Relaxed structures: Ibam Na3AgO2(001) on Pm-3m SrTiO3(100)

1 cell of Na3AgO2(001) on 4 of SrTiO3(100), with [100] along [011]; the film is strained by +2.4% and +2.2% in the plane and −1.3% along its normal. The learned potential PET-MAD placed the film on the substrate, for up to three pairs of terminations. DFT then relaxed up to 6 Å on each side of the interface, with the rest of the substrate held and the rest of the film rigid, and the same atoms of each slab alone.

The interface (16 Ag, 48 Na, 92 O, 20 Sr and 20 Ti atoms), relaxed in r2SCAN+rVV10:
196
Lattice="3.902 3.902 0 -7.804 7.804 0 0 0 56" pbc="T T F"
O 1.948 1.948 7.529
O -1.954 5.85 7.529
O 1.948 5.85 7.529
O -1.954 9.752 7.529
Sr -3.898 3.904 7.737
Sr 0.004 3.904 7.737
Sr -7.8 7.806 7.737
Sr -3.898 7.806 7.737
Ti -1.95 1.952 9.429
Ti 1.952 1.952 9.429
Ti -5.852 5.854 9.429
Ti -1.95 5.854 9.429
O -0.001 1.949 9.475
O -1.952 3.9 9.474
O 1.95 3.9 9.474
O -3.903 5.851 9.475
O -0.001 5.851 9.475
O -5.854 7.802 9.474
O -1.952 7.802 9.474
O -3.903 9.753 9.475
O 1.95 1.949 11.44
O -1.952 5.851 11.44
O 1.95 5.851 11.44
O -1.952 9.753 11.44
Sr 0.002 0.001 11.483
Sr -3.9 3.903 11.483
Sr 0.002 3.903 11.483
Sr -3.9 7.805 11.483
Ti -1.951 1.951 13.375
O 0 1.951 13.375
Ti 1.951 1.951 13.375
O -1.951 3.902 13.375
O 1.951 3.902 13.375
Ti -5.853 5.853 13.375
O -3.902 5.853 13.375
Ti -1.951 5.853 13.375
O 0 5.853 13.375
O -5.853 7.804 13.375
O -1.951 7.804 13.375
O -3.902 9.755 13.375
Sr 0 0 15.326
O -1.951 1.951 15.326
O 1.951 1.951 15.326
Sr -3.902 3.902 15.326
Sr 0 3.902 15.326
O -5.853 5.853 15.326
O -1.951 5.853 15.326
Sr -3.902 7.804 15.326
Ti -1.951 1.951 17.277
O 0 1.951 17.277
Ti 1.951 1.951 17.277
O -1.951 3.902 17.277
O 1.951 3.902 17.277
Ti -5.853 5.853 17.277
O -3.902 5.853 17.277
Ti -1.951 5.853 17.277
O 0 5.853 17.277
O -5.853 7.804 17.277
O -1.951 7.804 17.277
O -3.902 9.755 17.277
Sr 0 0 19.228
O -1.951 1.951 19.228
O 1.951 1.951 19.228
Sr -3.902 3.902 19.228
Sr 0 3.902 19.228
O -5.853 5.853 19.228
O -1.951 5.853 19.228
Sr -3.902 7.804 19.228
O 0.005 1.87 21.14
O -3.886 5.771 21.137
Ti -1.986 5.863 21.146
Ti 1.916 1.952 21.202
O -1.868 3.9 21.171
O 1.877 3.899 21.179
O 0.01 5.924 21.204
Ti 1.937 5.854 21.165
O -5.754 7.802 21.156
O -2.015 7.802 21.174
O -3.889 9.834 21.214
Ti -1.978 9.78 21.192
O -1.866 1.94 23.122
O 1.901 1.915 23.132
Sr -0.016 3.895 23.079
O -5.767 5.868 23.131
O -2 5.858 23.114
Sr -3.933 7.847 23.089
Sr -0.044 7.833 23.075
Sr 3.866 3.904 23.178
O -0.003 5.755 24.942
O -3.858 9.811 24.938
O -2.049 3.874 24.959
O 1.902 3.885 24.982
Ti -2.019 5.887 24.989
Ti 1.905 5.86 25.035
O -1.951 7.778 25.024
O 0.006 1.956 25.116
O -3.886 5.85 25.104
Ti -5.933 5.95 25.121
O -5.77 7.817 25.051
Ti 1.854 1.952 25.16
Na -0.304 3.94 26.31
Na -0.068 7.489 26.267
Na -3.866 8.109 26.284
O -1.935 2.195 27.163
O -1.665 5.82 27.235
O -5.66 9.641 27.155
O -2.006 9.638 27.187
Ag 2.312 3.984 27.318
Ag -3.778 5.821 27.532
Na 0.177 1.975 28.515
Na -5.781 7.728 28.477
Na 0.2 5.741 28.646
Na -3.853 9.843 28.612
Na -1.945 3.954 28.685
Na -1.862 7.765 28.654
O -0.059 3.873 30.059
Ag 2.062 3.902 30.082
O 0.069 7.629 30.104
O -7.529 7.819 30.061
O -3.817 7.967 30.054
Ag -3.836 5.854 30.181
Na 0.089 1.944 31.513
Na -1.936 3.967 31.514
Na 0.162 5.772 31.513
Na -5.691 7.723 31.513
Na -1.862 7.797 31.513
Na -3.887 9.821 31.513
O -1.849 2.097 32.951
Ag 2.04 3.894 32.953
Ag -3.813 5.845 32.951
O -1.703 5.861 32.954
O -5.779 9.592 32.952
O -2.022 9.735 32.953
Na 0.089 1.944 34.391
Na -1.936 3.968 34.391
Na 0.162 5.772 34.391
Na -5.691 7.723 34.391
Na -1.862 7.797 34.391
Na -3.887 9.82 34.392
O -0.071 3.882 35.831
Ag 2.04 3.894 35.829
Ag -3.813 5.845 35.83
O 0.074 7.641 35.83
O -7.556 7.812 35.832
O -3.8 7.95 35.829
Na 0.089 1.944 37.269
Na -1.936 3.967 37.27
Na 0.162 5.772 37.269
Na -5.691 7.723 37.269
Na -1.862 7.797 37.269
Na -3.887 9.821 37.269
O -1.849 2.097 38.707
Ag 2.04 3.894 38.709
Ag -3.813 5.845 38.707
O -1.703 5.861 38.71
O -5.779 9.592 38.708
O -2.022 9.735 38.709
Na 0.089 1.944 40.147
Na -1.936 3.968 40.147
Na 0.162 5.772 40.147
Na -5.691 7.723 40.147
Na -1.862 7.797 40.147
Na -3.887 9.82 40.148
O -0.071 3.882 41.587
Ag 2.04 3.894 41.585
Ag -3.813 5.845 41.587
O 0.074 7.641 41.586
O -7.556 7.812 41.588
O -3.8 7.95 41.585
Na 0.089 1.944 43.025
Na -1.936 3.967 43.025
Na 0.162 5.772 43.025
Na -5.691 7.723 43.025
Na -1.862 7.797 43.025
Na -3.887 9.821 43.025
O -1.827 2.094 44.444
Ag 2.04 3.894 44.444
O -5.801 9.595 44.443
Ag -3.813 5.844 44.481
O -1.701 5.839 44.471
O -2.026 9.754 44.469
Na 0.091 1.94 45.788
Na 0.218 5.819 45.796
Na -3.939 9.77 45.793
Na -1.859 7.794 45.947
Na -1.915 3.99 46.026
Na -5.708 7.697 46.023
O 0.059 7.676 47.224
O -3.783 7.914 47.22
O -0.008 3.898 47.317
O -7.618 7.793 47.317
Ag 2.041 3.894 47.359
Ag -3.81 5.844 47.391
Na -0.564 5.885 48.389
Na -3.161 9.704 48.385
Na 0.094 1.944 48.496

The strained slab of Ibam Na3AgO2(001) alone (16 Ag, 48 Na and 32 O atoms), relaxed in r2SCAN+rVV10:
96
Lattice="3.902 3.902 0 -7.804 7.804 0 0 0 35.84" pbc="T T F"
Na -1.87 7.796 6.694
Na -1.15 3.826 6.809
Na -6.492 7.864 6.81
Ag 2.035 3.894 7.77
Ag -3.818 5.844 7.788
O -1.775 5.826 7.832
O -5.861 5.863 7.831
O -1.826 2.052 7.935
O -5.81 9.638 7.934
Na 0.148 5.743 9.148
Na -3.882 9.85 9.149
Na 0.085 1.943 9.236
Na -2.001 3.923 9.375
Na -5.633 7.766 9.374
Na -1.867 7.795 9.397
O -0.085 3.903 10.703
Ag 2.036 3.894 10.697
Ag -3.817 5.845 10.734
O 0.045 7.644 10.728
O -7.55 7.787 10.702
O -3.778 7.949 10.728
Na 0.085 1.944 12.16
Na -1.94 3.968 12.16
Na 0.158 5.772 12.16
Na -5.695 7.723 12.16
Na -1.866 7.797 12.16
Na -3.891 9.821 12.16
O -1.853 2.097 13.598
Ag 2.036 3.894 13.599
Ag -3.817 5.846 13.598
O -1.707 5.862 13.601
O -5.783 9.593 13.599
O -2.026 9.736 13.6
Na 0.085 1.944 15.038
Na -1.94 3.968 15.038
Na 0.158 5.772 15.038
Na -5.695 7.723 15.038
Na -1.866 7.797 15.038
Na -3.891 9.821 15.038
O -0.075 3.883 16.478
Ag 2.036 3.895 16.476
Ag -3.817 5.845 16.477
O 0.07 7.642 16.477
O -7.561 7.812 16.479
O -3.804 7.95 16.476
Na 0.085 1.944 17.916
Na -1.94 3.968 17.916
Na 0.158 5.772 17.916
Na -5.695 7.723 17.916
Na -1.866 7.797 17.916
Na -3.891 9.821 17.916
O -1.853 2.097 19.354
Ag 2.036 3.894 19.355
Ag -3.817 5.846 19.354
O -1.707 5.862 19.357
O -5.783 9.593 19.355
O -2.026 9.736 19.356
Na 0.085 1.944 20.794
Na -1.94 3.968 20.794
Na 0.158 5.772 20.794
Na -5.695 7.723 20.794
Na -1.866 7.797 20.794
Na -3.891 9.821 20.794
O -0.075 3.883 22.234
Ag 2.036 3.895 22.232
Ag -3.817 5.845 22.233
O 0.07 7.642 22.233
O -7.561 7.812 22.235
O -3.804 7.95 22.232
Na 0.085 1.944 23.672
Na -1.94 3.968 23.672
Na 0.158 5.772 23.672
Na -5.695 7.723 23.672
Na -1.866 7.797 23.672
Na -3.891 9.821 23.672
O -1.831 2.094 25.091
Ag 2.036 3.894 25.09
Ag -3.817 5.845 25.128
O -1.705 5.84 25.118
O -5.805 9.595 25.09
O -2.03 9.754 25.116
Na 0.087 1.941 26.435
Na 0.214 5.819 26.443
Na -3.943 9.771 26.44
Na -1.864 7.794 26.593
Na -1.919 3.991 26.673
Na -5.713 7.697 26.669
O 0.055 7.677 27.871
O -3.787 7.914 27.867
O -0.012 3.898 27.964
Ag 2.037 3.894 28.006
Ag -3.814 5.845 28.037
O -7.622 7.794 27.964
Na -0.568 5.886 29.036
Na -3.165 9.704 29.032
Na 0.09 1.944 29.142

The interface (16 Ag, 48 Na, 92 O, 20 Sr and 20 Ti atoms), relaxed in r2SCAN+rVV10:
196
Lattice="3.902 3.902 0 -7.804 7.804 0 0 0 56" pbc="T T F"
O -1.913 3.937 7.248
O 1.989 3.937 7.248
O -5.815 7.839 7.248
O -1.913 7.839 7.248
Ti 1.89 1.905 7.341
O 0.046 1.98 7.254
Ti -2.012 5.806 7.341
Ti 1.89 5.806 7.341
O -3.856 5.881 7.254
O 0.046 5.881 7.254
Ti -2.012 9.708 7.341
O -3.856 9.783 7.254
Sr -0.035 3.886 9.082
Sr 3.867 3.886 9.082
Sr -3.937 7.787 9.082
Sr -0.035 7.787 9.082
O -1.932 1.957 9.182
O -5.834 5.859 9.182
O -1.932 5.859 9.182
O -5.834 9.761 9.182
Ti 1.908 1.948 11.15
O 0.022 1.952 11.132
O -1.923 3.902 11.133
O 1.979 3.902 11.133
Ti -1.994 5.85 11.15
Ti 1.908 5.85 11.15
O -3.88 5.854 11.132
O 0.022 5.854 11.132
O -5.825 7.804 11.133
O -1.923 7.804 11.133
O -3.88 9.756 11.132
Ti -1.994 9.752 11.15
Sr 0 0 13.072
O -1.951 1.951 13.072
O 1.951 1.951 13.072
Sr -3.902 3.902 13.072
Sr 0 3.902 13.072
O -5.853 5.853 13.072
O -1.951 5.853 13.072
Sr -3.902 7.804 13.072
Ti -1.951 1.951 15.023
O 0 1.951 15.023
Ti 1.951 1.951 15.023
O -1.951 3.902 15.023
O 1.951 3.902 15.023
Ti -5.853 5.853 15.023
O -3.902 5.853 15.023
Ti -1.951 5.853 15.023
O 0 5.853 15.023
O -5.853 7.804 15.023
O -1.951 7.804 15.023
O -3.902 9.755 15.023
Sr 0 0 16.974
O -1.951 1.951 16.974
O 1.951 1.951 16.974
Sr -3.902 3.902 16.974
Sr 0 3.902 16.974
O -5.853 5.853 16.974
O -1.951 5.853 16.974
Sr -3.902 7.804 16.974
Ti -1.951 1.951 18.925
O 0 1.951 18.925
Ti 1.951 1.951 18.925
O -1.951 3.902 18.925
O 1.951 3.902 18.925
Ti -5.853 5.853 18.925
O -3.902 5.853 18.925
Ti -1.951 5.853 18.925
O 0 5.853 18.925
O -5.853 7.804 18.925
O -1.951 7.804 18.925
O -3.902 9.755 18.925
Sr -0.004 3.912 20.829
Sr -7.79 7.799 20.832
Sr -3.9 7.811 20.846
Sr -0.017 7.81 20.841
O -1.956 5.855 20.875
O 1.949 5.853 20.863
O -5.848 9.75 20.866
O -1.947 9.746 20.867
O 0.004 1.902 22.808
Ti -1.951 1.969 22.834
Ti 1.959 1.969 22.83
O -1.895 3.895 22.819
O 1.903 3.9 22.803
O -3.901 5.766 22.838
O -0.003 5.901 22.817
O -5.784 7.806 22.82
O -3.901 9.819 22.831
Ti -5.839 5.862 22.895
Ti -1.988 5.862 22.853
O -2.026 7.792 22.851
Sr -0.003 3.967 24.553
Sr -7.738 7.807 24.579
Sr -0.077 7.726 24.671
Sr -3.919 7.899 24.718
O 1.931 1.944 24.77
O -1.918 5.828 24.788
O 1.947 5.821 24.763
O -5.853 5.868 24.778
Na -2.8 5.736 26.731
Na -1.236 1.989 26.761
Na 1.991 2.578 26.789
Ag -5.955 7.59 27.43
O 0.082 3.625 27.531
O -3.775 3.859 27.475
O 3.666 3.921 27.463
Ag 0.023 5.702 27.499
O -3.879 7.589 27.456
Na -1.886 7.68 28.716
Na -3.878 9.589 28.809
Na -1.917 3.835 28.937
Na 0.155 1.757 29.021
Na 1.88 3.966 29.05
Na -4.081 5.823 28.985
O -2.124 5.794 30.311
O -1.785 1.927 30.379
O 1.99 2.045 30.361
Ag -0.014 5.831 30.361
Ag -5.856 7.727 30.356
O -1.996 9.516 30.354
Na 0.073 1.825 31.803
Na -1.952 3.85 31.803
Na 1.876 3.923 31.803
Na -3.977 5.873 31.803
Na -1.878 7.678 31.802
Na -3.902 9.703 31.803
O -0.015 3.694 33.242
O 3.742 3.837 33.243
O -3.889 4.003 33.241
Ag 0 5.8 33.242
Ag -5.854 7.751 33.241
O -3.744 7.767 33.243
Na 0.073 1.825 34.681
Na -1.952 3.85 34.681
Na 1.876 3.922 34.681
Na -3.977 5.874 34.681
Na -1.878 7.678 34.681
Na -3.902 9.703 34.681
O -1.793 1.914 36.121
O 1.964 2.052 36.119
O -2.111 5.788 36.121
Ag -0.001 5.8 36.119
Ag -5.853 7.751 36.12
O -1.966 9.547 36.12
Na 0.073 1.825 37.559
Na -1.952 3.85 37.559
Na 1.876 3.923 37.559
Na -3.977 5.873 37.559
Na -1.878 7.678 37.559
Na -3.902 9.703 37.559
O -0.015 3.694 38.998
O 3.742 3.837 38.999
O -3.889 4.003 38.997
Ag 0 5.8 38.998
Ag -5.854 7.751 38.997
O -3.744 7.767 38.999
Na 0.073 1.825 40.436
Na -1.952 3.85 40.437
Na 1.876 3.922 40.437
Na -3.977 5.874 40.437
Na -1.878 7.678 40.437
Na -3.902 9.703 40.437
O -1.793 1.914 41.877
O 1.964 2.052 41.875
O -2.111 5.788 41.877
Ag -0.001 5.8 41.875
Ag -5.853 7.751 41.876
O -1.966 9.547 41.876
Na 0.073 1.825 43.315
Na -1.952 3.85 43.315
Na 1.876 3.923 43.315
Na -3.977 5.873 43.315
Na -1.878 7.678 43.314
Na -3.902 9.703 43.315
O -0.038 3.697 44.733
O -3.867 4 44.733
Ag 0 5.8 44.733
O 3.738 3.856 44.759
O -3.741 7.745 44.761
Ag -5.854 7.75 44.771
Na -1.949 3.846 46.078
Na 1.824 3.872 46.083
Na -1.823 7.725 46.086
Na -3.9 9.7 46.236
Na 0.055 1.799 46.312
Na -3.956 5.896 46.316
O 1.981 2.016 47.51
O -1.981 9.582 47.514
O -1.854 1.895 47.607
O -2.048 5.804 47.607
Ag 0 5.8 47.649
Ag -5.851 7.75 47.68
Na 2.602 3.806 48.675
Na -2.605 7.792 48.679
Na -1.946 3.85 48.785
